Relaxed structures: amorphous Si26Ge9Te37Se28

A learned potential made each cell by melting and quenching, and DFT then relaxed it at 0 K.

A cell of the glass, with its volume free (9 Ge, 28 Se, 26 Si and 37 Te atoms), relaxed in r2SCAN+rVV10:
100
Lattice="15.1565 0 0 0 15.1565 0 0 0 15.1565" pbc="T T T"
Te 13.517 2.345 0.107
Si 2.896 8.227 0.06
Si 9.168 6.627 0.255
Ge 8.753 9.043 0.442
Si 10.94 10.087 0.514
Te 14.313 13.501 0.46
Ge 1.126 2.717 0.643
Se 12.671 8.604 0.726
Se 3.758 4.751 0.915
Si 5.681 6.028 0.919
Te 2.236 10.459 0.95
Si 2.49 6.568 1.653
Te 10.688 5.355 1.871
Ge 2.048 14.125 1.937
Ge 13.639 0.372 2.097
Te 0.115 5.924 2.138
Te 7.728 2.183 2.177
Se 8.219 13.709 2.159
Te 7.356 10.03 2.388
Se 11.197 11.296 2.44
Te 4.654 14.214 2.411
Te 1.001 1.283 2.943
Si 9.037 11.784 3.086
Te 6.62 6.02 3.259
Si 2.563 9.638 3.331
Se 3.421 7.518 3.53
Si 8.285 0.25 3.698
Se 0.986 12.763 3.74
Si 6.533 3.586 3.924
Si 11.236 6.524 4.049
Si 14.911 7.417 4.187
Se 12.755 8.203 4.185
Se 0.416 9.613 4.161
Te 10.631 0.613 4.486
Te 4.193 2.831 4.482
Ge 4.821 0.285 4.614
Se 4.115 10.762 4.563
Te 9.301 7.718 5.084
Se 12.005 4.685 5.16
Ge 2.515 12.338 5.471
Se 7.016 0.044 5.557
Te 9.038 11.847 5.586
Te 13.11 12.799 5.683
Te 8.096 3.757 5.902
Si 10.746 13.675 5.868
Se 0.349 6.236 6.067
Te 3.454 14.478 6.617
Si 13.399 5.63 6.713
Se 6.224 7.304 6.846
Te 0.331 2.44 7.154
Te 1.433 10.858 7.356
Si 7.064 5.277 7.617
Ge 10.031 7.398 7.564
Se 13.526 3.792 8.094
Te 12.539 7.547 8.115
Si 12.722 13.26 8.099
Se 10.638 14.229 8.089
Te 3.239 4.919 8.179
Te 5.805 11.019 8.187
Si 6.59 8.669 8.669
Te 9.246 5.313 8.894
Te 9.007 9.387 8.896
Se 5.832 2.163 8.95
Se 14.337 14.615 8.977
Si 1.764 3.104 9.139
Si 5.49 4.412 9.138
Te 3.281 11.457 9.288
Te 12.836 11.324 9.724
Te 2.421 0.901 10.295
Se 0.045 6.231 10.311
Te 5.175 7.967 10.616
Te 5.79 14.035 10.75
Si 13.818 13.362 10.821
Si 0.481 4.043 10.865
Se 9.345 12.392 10.912
Si 6.277 1.321 11.012
Se 13.73 2.785 11.194
Te 8.76 1.347 11.436
Te 6.007 5.452 11.388
Si 8.087 14.094 11.785
Te 0.774 12.679 12.033
Se 13.481 8.866 12.207
Te 12.083 14.625 12.22
Si 15.06 7.227 12.367
Si 3.039 1.963 12.49
Te 2.135 4.277 12.734
Te 2.265 8.079 12.767
Ge 13.901 1.179 12.946
Se 5.306 2.231 12.891
Si 9.194 11.715 13.1
Te 10.337 6.623 13.15
Te 7.699 9.727 13.311
Ge 0.384 14.644 13.677
Se 11.336 11.283 13.771
Se 14.107 5.861 13.902
Si 12.556 7.563 13.857
Se 8.272 13.616 13.999
Se 2.407 0.681 14.405
Se 7.413 5.227 14.764
Se 5.216 8.079 15.152

A cell of the glass, with its volume free (9 Ge, 28 Se, 26 Si and 37 Te atoms), relaxed in r2SCAN+rVV10:
100
Lattice="14.9038 0 0 0 14.9038 0 0 0 14.9038" pbc="T T T"
Se 10.387 5.777 0.047
Se 6.454 7.584 0.13
Ge 14.503 9.723 0.067
Si 11.577 0.12 0.446
Se 12.969 7.942 0.405
Se 10.928 2.353 0.477
Te 2.649 6.437 0.708
Si 8.196 8.547 1.302
Te 5.873 12.4 1.275
Si 5.053 6.479 1.601
Te 5.957 4.128 1.82
Se 0.115 14.258 1.939
Te 0.744 9.852 2.413
Ge 9.372 12.733 2.524
Si 12.83 14.825 2.461
Si 1.272 7.389 2.652
Te 7.526 10.597 2.699
Te 9.064 0.749 2.832
Se 5.338 0.936 2.818
Te 1.964 2.887 2.903
Te 14.04 6.002 2.884
Te 9.539 7.662 3.211
Si 0.324 1.099 3.384
Se 13.167 2.035 3.365
Te 9.754 3.475 3.502
Si 5.584 13.646 3.49
Te 11.245 11.254 3.73
Te 5.339 7.252 3.975
Te 3.323 12.773 4.139
Si 3.814 1.883 4.252
Si 5.965 4.76 4.263
Ge 12.267 13.509 4.424
Te 1.946 7.384 5.102
Si 14.331 6.914 5.208
Si 8.777 0.241 5.279
Ge 8.051 4.025 5.33
Te 7.195 13.102 5.373
Ge 0.573 0.138 5.599
Se 4.334 3.714 5.557
Ge 7.94 7.579 5.598
Te 14.458 12.681 5.658
Te 3.228 14.846 5.986
Te 13.547 4.74 6.143
Te 11.052 0.063 6.283
Te 13.056 8.851 6.266
Te 7.212 1.811 6.418
Te 9.211 5.683 6.957
Te 8.604 9.78 7.084
Se 14.847 1.591 7.377
Te 4.816 7.768 7.774
Se 11.564 11.845 8.137
Te 0.058 8.892 8.241
Te 2.039 5.064 8.637
Te 12.5 5.449 8.581
Si 6.697 9.221 8.666
Se 8.328 13.958 8.914
Ge 10.739 9.696 9.094
Se 6.127 11.378 9.131
Si 0.667 0.654 9.331
Se 9.513 2.749 9.287
Ge 14.79 6.454 9.274
Te 5.863 4.151 9.384
Se 2.926 0.893 9.546
Si 10.179 12.745 9.665
Se 14.761 13.433 9.685
Si 5.57 6.621 9.901
Se 2.69 11.051 10.093
Si 9.242 0.654 10.248
Se 7.43 7.872 10.375
Te 14.494 2.427 10.738
Si 7.878 3.4 10.763
Se 11.174 14.498 10.791
Se 9.591 10.963 10.922
Si 4.771 11.524 10.995
Si 2.429 5.478 11.106
Si 1.524 12.745 11.094
Si 2.979 14.512 11.443
Se 4.058 7.037 11.591
Te 11.309 7.356 11.649
Se 5.092 13.73 11.636
Te 0.14 6.224 11.861
Se 11.616 3.472 11.972
Te 7.722 1.326 12.145
Se 8.145 5.133 12.233
Se 3.148 3.721 12.376
Si 1.227 2.532 12.656
Si 10.378 5.241 12.723
Te 5.544 10.139 12.885
Te 1.412 9.421 13.043
Si 1.02 11.941 13.247
Se 2.126 0.555 13.39
Se 13.066 0.327 13.586
Si 12.586 2.535 13.841
Si 11.039 7.824 14.114
Te 13.532 11.952 14.13
Se 9.428 9.423 14.467
Te 14.792 3.578 14.571
Se 2.656 12.529 14.696
Ge 3.556 10.181 14.793
Te 9.96 13.208 14.805

A cell of the glass, with its volume free (9 Ge, 28 Se, 26 Si and 37 Te atoms), relaxed in r2SCAN+rVV10:
100
Lattice="14.8594 0 0 0 14.8594 0 0 0 14.8594" pbc="T T T"
Te 9.272 8.998 0.018
Si 3.109 8.841 0.053
Si 6.99 8.018 0.643
Te 0.063 4.465 0.763
Te 1.269 12.35 0.753
Te 5.561 11.626 0.977
Te 10.344 1.815 1.072
Si 10.892 7.329 1.071
Te 2.87 4.311 1.341
Ge 13.721 1.763 1.673
Te 5.358 1.467 1.968
Se 12.793 8.307 1.975
Ge 3.252 11.422 2.171
Te 2.708 8.863 2.532
Te 1.371 0.454 2.742
Te 9.669 5.969 2.819
Si 10.478 0.098 2.927
Si 3.146 2.26 2.907
Te 8.578 13.358 2.857
Se 12.723 14.163 2.983
Te 6.944 7.996 3.175
Te 12.056 4.581 3.26
Te 6.06 5.341 3.634
Si 13.045 6.833 3.742
Te 11.099 10.951 4.301
Te 3.896 12.753 4.281
Te 0.58 6.415 4.402
Te 0.107 11.294 4.792
Se 10.561 1.344 4.857
Se 6.783 2.306 4.93
Se 2.884 3.025 5.046
Si 12.628 0.359 5.061
Ge 4.898 10.37 5.079
Ge 1.275 1.243 5.34
Ge 9.265 12.546 5.413
Se 13.937 2.182 5.462
Se 7.484 10.675 5.631
Se 12.209 7.654 5.719
Ge 7.81 0.067 5.83
Ge 1.771 9.428 5.796
Si 12.809 11.61 5.989
Si 5.965 5.699 6.153
Se 3.959 6.783 6.482
Si 14.211 6.896 6.594
Se 7.75 7.03 6.731
Si 6.375 3.434 6.848
Se 10.042 4.321 6.793
Se 12.603 13.79 6.817
Te 1.921 14.221 7.029
Se 5.926 13.813 7.114
Te 3.772 10.625 7.559
Si 8.374 3.414 8.048
Te 13.862 4.878 8.042
Te 0.649 8.461 7.997
Te 12.072 10.443 8.099
Si 4.493 8.265 8.155
Te 7.766 10.621 8.19
Te 8.857 0.911 8.323
Te 2.137 4.045 8.262
Se 5.017 2.418 8.397
Si 6.83 8.298 8.382
Si 11.426 4.987 8.497
Si 6.336 0.512 8.66
Si 0.905 14.647 9.308
Se 14.13 1.356 9.418
Se 10.608 6.704 9.823
Si 1.049 2.77 10.031
Si 13.061 11.778 9.975
Se 11.424 3.295 10.084
Se 3.528 7.642 10.126
Te 0.698 12.226 10.067
Se 7.815 4.129 10.157
Se 7.386 7.653 10.505
Se 11.97 13.716 10.525
Si 9.902 4.792 10.852
Te 2.508 0.894 10.979
Te 5.789 14.689 11.055
Si 5.343 7.921 11.49
Se 8.913 11.82 11.564
Se 0.233 4.215 11.667
Se 12.393 10.428 11.744
Te 4.442 3.976 12.033
Se 9.794 0.843 12.127
Si 11.1 12.28 12.071
Ge 8.063 14.015 12.05
Se 5.546 10.018 12.393
Si 4.722 6.259 13.068
Te 9.73 4.731 13.353
Si 0.538 2.977 13.552
Te 1.612 10.415 13.652
Se 2.606 6.91 13.756
Ge 2.955 2.87 13.895
Te 14.114 0.889 13.952
Te 12.051 6.015 14.065
Si 9.824 0.002 14.251
Se 7.676 14.111 14.42
Te 11.462 12.938 14.475
Si 5.346 9.475 14.598
Te 3.869 0.559 14.682
Te 6.389 5.661 14.828

A cell of the glass, with its volume free (9 Ge, 28 Se, 26 Si and 37 Te atoms), relaxed in r2SCAN+rVV10:
100
Lattice="14.9361 0 0 0 14.9361 0 0 0 14.9361" pbc="T T T"
Te 9.986 7.615 0.075
Ge 5.462 9.592 0.217
Si 5.798 13.205 0.311
Te 14.386 8.072 0.625
Te 1.95 2.509 0.875
Se 13.153 4.394 0.873
Ge 3.098 6.636 0.87
Si 14.149 10.555 1.032
Si 3.612 0.65 1.101
Si 3.852 12.255 1.24
Se 2.187 13.804 1.245
Se 7.401 2.641 1.296
Si 11.37 3.119 1.583
Te 11.802 11.288 1.57
Se 7.568 13.696 1.722
Ge 7.754 6.942 1.767
Te 11.99 0.781 2.359
Te 3.234 4.457 2.408
Ge 10.57 9.055 2.354
Si 6.843 0.775 2.522
Si 5.172 9.525 2.602
Te 12.892 7.621 2.94
Se 4.658 0.813 3.118
Se 10.248 4.378 3.125
Te 0.617 11.008 3.113
Si 8.141 3.414 3.34
Te 3.533 7.742 3.298
Te 7.546 9.208 3.313
Se 4.354 11.543 3.361
Te 0.649 0.001 4.099
Te 6.913 5.433 4.235
Ge 13.883 9.6 4.484
Te 7.964 1.293 4.709
Te 10.245 12.28 4.886
Te 11.875 1.378 5.044
Te 0.012 4.074 5.095
Si 14.42 1.657 5.573
Te 10.889 7.976 5.73
Ge 11.841 10.42 5.731
Ge 12.377 13.673 6.073
Te 5.243 4.317 6.215
Si 1.494 14.126 6.346
Se 3.688 14.743 6.315
Te 0.084 8.169 6.387
Te 12.635 4.616 6.574
Se 1.13 11.863 6.668
Si 12.852 7.07 7.078
Se 4.73 8.025 7.412
Te 10.171 14.367 7.479
Se 4.773 11.385 7.627
Te 0.033 0.635 7.853
Te 8.292 6.778 7.884
Si 5.936 6.068 7.967
Si 4.408 13.591 8.143
Te 12.473 11.136 8.199
Te 8.133 2.622 8.28
Se 8.334 10.844 8.292
Si 2.634 11.434 8.395
Se 3.969 2.49 8.606
Se 2.195 5.931 8.681
Si 10.185 12.122 8.736
Se 6.445 14.38 8.694
Te 11.652 1.361 9.044
Si 6.059 1.653 9.203
Si 3.388 7.836 9.215
Te 11.895 7.429 9.393
Ge 9.267 4.811 9.487
Se 1.929 9.62 9.589
Se 2.714 13.345 9.689
Se 14.323 4.193 9.922
Si 5.59 5.602 10.295
Si 4.448 3.558 10.612
Si 8.054 10.883 10.61
Si 1.266 5.292 10.678
Si 13.272 5.935 10.92
Te 9.701 12.721 11.103
Se 4.48 7.463 11.169
Se 13.265 13.832 11.234
Te 10.17 1.601 11.289
Se 5.86 1.947 11.449
Se 8.497 8.784 11.439
Te 5.772 11.532 11.523
Te 7.68 5.299 11.621
Te 0.248 7.15 12.029
Te 2.542 3.764 12.207
Se 11.603 5.31 12.356
Si 12.142 0.481 12.474
Te 12.167 10.127 12.563
Se 13.748 2.033 13.034
Si 12.774 12.518 13.08
Ge 9.721 9.594 13.305
Si 12.327 3.663 13.788
Si 6.588 11.371 13.924
Te 0.08 11.992 14.051
Se 11.473 14.029 14.221
Se 5.068 0.229 14.287
Se 8.83 11.576 14.298
Se 10.31 2.817 14.492
Te 3.111 10.485 14.5
Te 5.815 7.062 14.758

A cell of the glass, with its volume free (9 Ge, 28 Se, 26 Si and 37 Te atoms), relaxed in r2SCAN+rVV10:
100
Lattice="14.8219 0 0 0 14.8219 0 0 0 14.8219" pbc="T T T"
Te 5.432 12.167 0.062
Se 5.427 8.146 0.293
Te 13.172 5.115 0.637
Te 12.874 1.452 0.777
Te 2.178 6.55 1.026
Te 2.266 0.09 1.118
Te 13.62 8.541 1.109
Si 6.075 10.12 1.323
Se 5.206 4.316 1.497
Si 8.844 12.155 1.634
Te 8.183 1.726 1.687
Si 5.696 2.079 1.719
Se 8.363 9.901 1.778
Te 11.375 12.313 1.762
Te 0.098 10.722 2.376
Te 1.397 3.616 2.58
Si 3.84 3.749 3.217
Se 7.705 13.363 3.231
Te 10.571 5.459 3.485
Te 4.919 10.277 3.559
Se 4.657 1.679 3.745
Se 13.068 2.734 4.331
Te 14.813 6.967 4.317
Se 0.806 14.808 4.28
Se 6.928 7.294 4.382
Si 0.501 2.258 4.466
Si 0.065 9.498 4.588
Si 6.579 11.888 4.577
Se 3.684 5.262 4.916
Si 8.635 5.896 5.049
Ge 12.318 6.736 4.995
Te 11.194 9.086 5.137
Se 11.374 13.213 5.13
Se 7.391 3.948 5.251
Si 5.845 5.627 5.547
Te 4.966 13.369 5.782
Te 2.129 10.104 5.887
Si 13.264 10.121 6.138
Te 8.125 10.93 6.364
Se 8.601 0.121 6.528
Se 1.029 3.102 6.521
Si 13.569 3.061 6.529
Si 9.669 12.928 6.613
Te 1.53 14.16 6.66
Si 12.689 12.348 6.819
Se 9.295 6.666 7.048
Te 12.734 5.345 7.329
Si 6.594 14.322 7.464
Ge 10.114 4.446 7.733
Si 14.091 14.035 7.743
Se 4.809 9.812 7.909
Se 13.758 8.864 8.02
Si 1.226 8.982 7.971
Te 12.647 1.329 8.111
Te 5.464 1.647 8.081
Te 5.829 5.834 8.092
Se 2.23 6.918 8.148
Te 10.936 12.157 8.66
Si 4.307 7.713 8.772
Se 3.489 13.039 9.102
Te 7.244 12.729 9.383
Si 3.674 10.793 9.665
Te 9.354 1.551 9.9
Se 1.625 9.919 10.028
Te 14.36 13.136 10.097
Te 10.566 5.537 10.165
Ge 6.779 1.634 10.33
Te 2.101 1.627 10.408
Si 1.889 13.928 10.517
Te 7.516 7.617 10.95
Si 5.05 8.132 11.018
Ge 9.145 3.741 11.274
Te 6.11 14.188 11.46
Te 6.544 3.9 11.584
Se 4.848 10.374 11.584
Se 13.535 2.833 11.83
Te 13.051 9.884 12.155
Se 3.791 6.714 12.327
Si 0.708 1.883 12.542
Se 0.141 6.738 12.489
Te 9.142 11.325 12.513
Te 11.124 14.533 12.451
Se 2.525 13.307 12.598
Ge 11.831 5.883 13.105
Si 12.015 1.931 13.286
Ge 8.058 8.817 13.341
Si 14.732 8.759 13.589
Se 1.869 3.545 13.667
Te 10.18 3.677 13.714
Se 1.974 9.837 13.742
Si 1.027 14.609 13.804
Te 7.835 0.579 13.954
Si 3.303 8.001 14.143
Se 14.364 12.874 14.059
Se 10.125 7.495 14.157
Si 0.565 5.363 14.269
Ge 11.349 9.774 14.332
Ge 7.92 12.752 14.342
Te 4.694 0.797 14.574
Ge 12.299 13.885 14.686

A cell of the glass, with its volume free (9 Ge, 28 Se, 26 Si and 37 Te atoms), relaxed in r2SCAN+rVV10:
100
Lattice="14.9827 0 0 0 14.9827 0 0 0 14.9827" pbc="T T T"
Se 8.364 11.96 0.011
Si 0.012 14.9 0.202
Te 12.94 1.428 0.46
Te 12.63 5.523 0.727
Si 6.866 10.318 0.671
Ge 13.007 8.125 0.92
Ge 3.955 5.571 1.044
Ge 8.109 1.631 1.179
Si 1.957 8.827 1.199
Te 11.413 10.112 1.212
Si 0.121 5.604 1.28
Se 2.092 11.083 1.39
Te 9.91 3.424 1.61
Se 7.837 8.428 1.563
Te 5.568 2.588 1.763
Se 3.792 7.891 2.051
Te 1.38 3.92 2.648
Se 5.73 11.001 2.552
Te 0.191 14.172 2.649
Te 8.392 14.432 2.557
Te 0.03 7.858 2.671
Si 13.468 0.987 2.899
Te 5.899 4.969 3.035
Se 4.085 14.243 3.074
Si 7.405 9.707 3.401
Si 10.819 9.854 3.622
Si 5.294 1.069 3.827
Se 9.039 11.244 3.916
Ge 10.691 2.7 4.003
Ge 14.409 2.857 4.089
Se 10.345 7.676 4.069
Se 11.679 0.51 4.226
Si 7.462 0.624 4.589
Te 12.46 4.526 4.665
Se 12.565 10.618 4.862
Si 3.573 13.474 5.214
Se 6.916 8.48 5.297
Te 0.938 10.583 5.272
Se 4.303 2.159 5.551
Te 8.645 2.641 5.577
Se 4.707 11.503 5.653
Si 9.101 8.14 5.939
Te 1.166 13.225 6.031
Te 0.37 2.078 6.395
Te 3.292 7.663 6.361
Si 3.04 10.173 6.509
Si 4.552 0.11 6.582
Te 1.382 4.672 6.665
Te 6.983 14.321 6.696
Se 12.844 7.47 6.859
Si 12.054 9.655 6.91
Se 9.095 6.26 7.205
Se 9.821 9.845 7.284
Se 10.405 13.287 7.372
Te 11.776 3.84 7.928
Ge 11.232 0.561 7.966
Si 11.26 6.311 8.048
Se 3.38 14.653 8.466
Te 13.364 10.868 8.663
Se 4.98 3.043 8.935
Si 2.987 8.001 8.888
Te 2.943 10.526 8.988
Si 11.791 12.842 9.096
Ge 1.644 4.667 9.307
Se 13.058 14.688 9.377
Si 3.559 1.508 9.825
Te 0.859 7.089 9.935
Te 9.138 1.144 10.023
Te 5.058 7.13 10.017
Te 1.126 2.211 10.234
Ge 10.354 3.508 10.176
Se 11.596 6.874 10.248
Ge 3.959 4.801 10.27
Se 8.318 8.589 10.422
Se 8.383 4.836 10.593
Te 7.989 12.53 10.885
Se 1.285 14.241 10.938
Si 9.473 6.755 11.099
Si 10.535 12.49 11.126
Se 4.583 0.739 11.74
Se 11.352 10.486 11.927
Si 9.348 9.462 12.283
Si 10.026 1.115 12.435
Te 11.618 3.078 12.43
Te 2.023 9.817 12.445
Si 2.671 14.746 12.571
Te 4.65 3.94 12.699
Si 7.842 11.079 12.954
Te 11.149 13.959 13.114
Te 9.788 7.318 13.546
Te 5.712 9.862 13.478
Te 7.767 1.436 13.597
Se 13.872 8.897 13.834
Te 14.535 12.794 13.844
Se 3.649 13.021 13.759
Te 1.399 5.775 14.045
Te 5.616 6.142 13.971
Si 1.036 8.255 14.107
Si 1.825 11.725 14.153
Te 1.852 1.408 14.335
